Relaxed surfaces of CsTaF6 (R-3)

Miller indices refer to the conventional cell with roughly a = 7.9 Å, c = 8.2 Å. A slab's termination, or an adsorbate's site, needn't be the most stable one. Unless it was free, the lattice is the bulk crystal's, which may come from another functional.

A (11-20) slab (3 Cs, 18 F and 3 Ta atoms), relaxed in r2SCAN:
24
Lattice="5.2876 0 0 -1.1391 6.9711 0 0 0 27.262" pbc="T T F"
F 1.232 2.633 8.227
F 3.598 3.963 8.654
F 1.333 5.201 9.24
Cs 0.014 0.001 9.741
Ta 2.077 3.496 9.684
F 2.843 1.797 10.138
F 0.553 3.08 10.766
F 2.924 4.288 11.211
F 0.631 6.198 12.121
F 4.194 0.373 12.582
F 1.963 1.722 13.178
Ta 2.644 0 13.631
Cs -0.57 3.486 13.631
F 2.186 5.25 14.084
F -0.046 6.598 14.68
F 3.518 0.773 15.141
F 1.225 2.683 16.051
F 3.596 3.891 16.496
F 1.306 5.174 17.124
Cs 5.274 -0.001 17.521
Ta 2.071 3.475 17.578
F 2.816 1.77 18.022
F 0.55 3.008 18.608
F 2.917 4.338 19.035

A (41-50) slab (7 Cs, 42 F and 7 Ta atoms), relaxed in r2SCAN:
56
Lattice="8.1121 0 0 -2.704 12.0219 0 0 0 28.0292" pbc="T T F"
F 2.724 8.77 8.236
F 0.372 10.198 8.274
F 0.464 7.903 9.583
Cs 5.623 9.426 9.639
Ta 1.55 9.46 9.557
F 2.651 11.032 9.61
F 2.514 1.049 9.722
F 0.133 2.425 9.773
F 2.694 8.649 10.876
F 0.313 0.103 11.009
Ta 1.341 1.723 11.05
F 0.461 10.203 10.952
Cs 5.387 1.682 11.093
F 2.4 3.311 11.092
F -0.264 5.249 11.229
F 5.59 6.809 11.174
F 2.474 0.948 12.389
F 0.208 2.401 12.439
F 5.533 4.459 12.391
Cs 2.6 6.041 12.518
Ta 6.679 5.985 12.518
F -0.346 7.551 12.596
F 5.181 9.58 12.653
F 2.96 11.161 12.71
F -0.376 5.173 13.881
F 5.507 6.695 13.857
F 2.91 8.782 13.934
Cs 0 10.305 14.015
Ta 4.056 10.305 14.015
F 3.08 3.414 14.149
F 5.202 11.827 14.095
F 5.31 1.892 14.173
F 5.152 9.448 15.319
F 3.05 1.036 15.433
F 2.931 11.029 15.377
Cs 0.104 2.547 15.511
Ta 4.137 2.602 15.512
F 5.284 4.129 15.638
F 2.496 6.186 15.59
F 0.23 7.639 15.641
F 2.968 3.338 16.8
F 5.226 1.778 16.855
F 0.304 5.276 16.937
Cs 5.429 6.905 16.936
Ta 1.363 6.864 16.98
F 2.391 8.484 17.02
F -0.461 10.406 17.077
F 5.418 11.96 17.153
F 2.571 6.162 18.256
F 0.19 7.538 18.307
F 2.24 0.684 18.446
F 5.461 9.577 18.419
Cs 2.489 11.184 18.391
Ta -1.55 11.149 18.472
F -0.372 10.411 19.756
F 5.388 11.839 19.793

A (10-10) slab (5 Cs, 30 F and 5 Ta atoms), relaxed in r2SCAN:
40
Lattice="7.8702 0 0 0 8.1121 0 0 0 28.4186" pbc="T T F"
F 3.505 2.753 8.27
F 4.904 5.107 8.555
F 2.41 5.031 9.412
Ta 3.938 3.939 9.688
Cs 3.893 7.978 9.73
F 5.468 2.837 10.042
F 7.376 5.678 10.527
F 2.889 2.808 10.839
F 1.029 7.958 10.75
F 4.411 5.037 11.19
F 6.358 7.974 11.52
Ta 7.861 6.856 11.922
Cs 0.003 2.825 11.973
F 1.52 5.78 12.291
F 3.496 0.252 12.711
F 5.012 2.482 13.114
F 6.83 5.798 13.129
F 0.433 8.036 13.364
F 2.444 2.49 13.865
Ta 3.935 1.352 14.209
Cs 3.935 5.408 14.209
F 5.426 0.214 14.554
F 7.437 2.78 15.054
F 2.858 0.222 15.304
F 1.04 5.018 15.289
F 4.375 2.452 15.708
F 6.351 5.037 16.128
Cs 7.867 7.991 16.446
Ta 0.009 3.96 16.497
F 1.512 2.842 16.899
F 3.459 5.779 17.229
F 4.981 8.009 17.58
F 6.841 2.858 17.669
F 0.494 5.138 17.891
F 2.402 7.98 18.376
Cs 3.977 2.838 18.689
Ta 3.932 6.878 18.731
F 5.46 5.785 19.007
F 2.966 5.71 19.864
F 4.365 8.063 20.149

A (01-12) slab (3 Cs, 18 F and 3 Ta atoms), relaxed in r2SCAN:
24
Lattice="5.2876 0 0 0 7.8702 0 0 0 26.7859" pbc="T T F"
F 2.267 3.484 8.234
F 0.68 5.499 9.169
F 0.018 2.83 9.567
Ta 1.52 3.951 9.897
Cs 4.119 0.004 9.981
F 3.052 5.022 10.339
F 2.421 2.462 10.719
F 0.817 4.381 11.633
F 1.609 7.464 11.65
F 0.051 1.512 12.645
F 4.674 6.83 12.997
Ta 0.935 0 13.393
Cs 3.579 3.935 13.393
F 2.484 1.04 13.789
F 1.819 6.358 14.141
F 0.262 0.406 15.136
F 1.053 3.489 15.153
F 4.737 5.408 16.067
F 4.106 2.848 16.447
Cs 3.039 7.866 16.805
Ta 0.351 3.919 16.889
F 1.852 5.04 17.219
F 1.19 2.372 17.617
F 4.891 4.386 18.551
